Relaxed crystal structures

KAg2I3 (P21/m), relaxed in HSEsol:
{"group": "P2_1/m", "cell": {"a": 8.423, "b": 5.861, "c": 10.094, "beta": 109.54}, "sites": [["K", "2e", 0.1859, 0.25, 0.4155], ["Ag", "4f", 0.3687, 0.0008, 0.8329], ["I", "2e", 0.0641, 0.25, 0.7172], ["I", "2e", 0.5934, 0.25, 0.3939], ["I", "2e", 0.6791, 0.25, 0.9397]]}

AgI (Fm-3m), relaxed in HSEsol:
{"group": "Fm-3m", "cell": {"a": 6.034}, "sites": [["Ag", "4a", 0, 0, 0], ["I", "4b", 0.5, 0.5, 0.5]]}

AgI (F-43m), relaxed in HSEsol:
{"group": "F-43m", "cell": {"a": 6.495}, "sites": [["Ag", "4a", 0, 0, 0], ["I", "4c", 0.25, 0.25, 0.25]]}

KAg4I5 (P3m1), relaxed in HSEsol:
{"group": "P3m1", "cell": {"a": 4.638, "c": 19.313}, "sites": [["I", "1a", 0, 0, 0], ["Ag", "1b", "1/3", "2/3", 0.0521], ["I", "1b", "1/3", "2/3", 0.1953], ["Ag", "1c", "2/3", "1/3", 0.2441], ["I", "1c", "2/3", "1/3", 0.3877], ["Ag", "1a", 0, 0, 0.4368], ["I", "1a", 0, 0, 0.5803], ["Ag", "1b", "1/3", "2/3", 0.6283], ["I", "1b", "1/3", "2/3", 0.7722], ["K", "1c", "2/3", "1/3", 0.8692]]}

KAg2I3 (R3m), relaxed in HSEsol:
{"group": "R3m", "cell": {"a": 4.672, "c": 70.581}, "sites": [["I", "3a", 0, 0, 0], ["Ag", "3a", 0, 0, 0.3477], ["I", "3a", 0, 0, 0.3866], ["Ag", "3a", 0, 0, 0.7333], ["I", "3a", 0, 0, 0.7724], ["Ag", "3a", 0, 0, 0.1191], ["I", "3a", 0, 0, 0.1581], ["Ag", "3a", 0, 0, 0.5046], ["I", "3a", 0, 0, 0.5437], ["K", "3a", 0, 0, 0.9039], ["I", "3a", 0, 0, 0.2713], ["K", "3a", 0, 0, 0.6322]]}

AgI (P3m1), relaxed in HSEsol:
{"group": "P3m1", "cell": {"a": 4.628, "c": 21.678}, "sites": [["I", "1a", 0, 0, 0], ["Ag", "1b", "1/3", "2/3", 0.039], ["I", "1b", "1/3", "2/3", 0.1712], ["Ag", "1c", "2/3", "1/3", 0.2089], ["I", "1c", "2/3", "1/3", 0.3415], ["Ag", "1a", 0, 0, 0.3794], ["I", "1a", 0, 0, 0.512], ["Ag", "1b", "1/3", "2/3", 0.5489], ["I", "1b", "1/3", "2/3", 0.6821], ["Ag", "1c", "2/3", "1/3", 0.7333], ["Ag", "1b", "1/3", "2/3", 0.8229], ["I", "1c", "2/3", "1/3", 0.8619]]}

AgI (Cm), relaxed in HSEsol:
{"group": "Cm", "cell": {"a": 8.067, "b": 4.613, "c": 21.536, "beta": 88.78}, "sites": [["Ag", "2a", 0, 0, 0], ["Ag", "2a", 0.0192, 0, 0.487], ["Ag", "2a", 0.0384, 0, 0.2721], ["Ag", "2a", 0.337, 0, 0.8292], ["Ag", "2a", 0.6158, 0, 0.1842], ["Ag", "2a", 0.6778, 0, 0.6578], ["I", "2a", 0.0117, 0, 0.62], ["I", "2a", 0.3324, 0, 0.9625], ["I", "2a", 0.3529, 0, 0.4479], ["I", "2a", 0.6709, 0, 0.7912], ["I", "2a", 0.7028, 0, 0.3097], ["I", "2a", 0.9597, 0, 0.1331]]}

K7I5 (C2/m), relaxed in HSEsol:
{"group": "C2/m", "cell": {"a": 8.978, "b": 15.426, "c": 8.888, "beta": 109.83}, "sites": [["K", "2b", 0, 0.5, 0], ["K", "4i", 0.2251, 0, 0.2631], ["K", "8j", 0.2715, 0.3173, 0.2613], ["I", "4g", 0, 0.1675, 0], ["I", "2c", 0, 0, 0.5], ["I", "4h", 0, 0.3408, 0.5]]}

AgI (P3m1), relaxed in HSEsol:
{"group": "P3m1", "cell": {"a": 4.626, "c": 21.281}, "sites": [["I", "1a", 0, 0, 0], ["Ag", "1b", "1/3", "2/3", 0.0359], ["I", "1b", "1/3", "2/3", 0.1719], ["Ag", "1c", "2/3", "1/3", 0.2098], ["I", "1c", "2/3", "1/3", 0.3454], ["Ag", "1a", 0, 0, 0.3823], ["I", "1a", 0, 0, 0.5187], ["Ag", "1b", "1/3", "2/3", 0.571], ["Ag", "1a", 0, 0, 0.6608], ["I", "1b", "1/3", "2/3", 0.7021], ["Ag", "1b", "1/3", "2/3", 0.8911], ["I", "1c", "2/3", "1/3", 0.849]]}
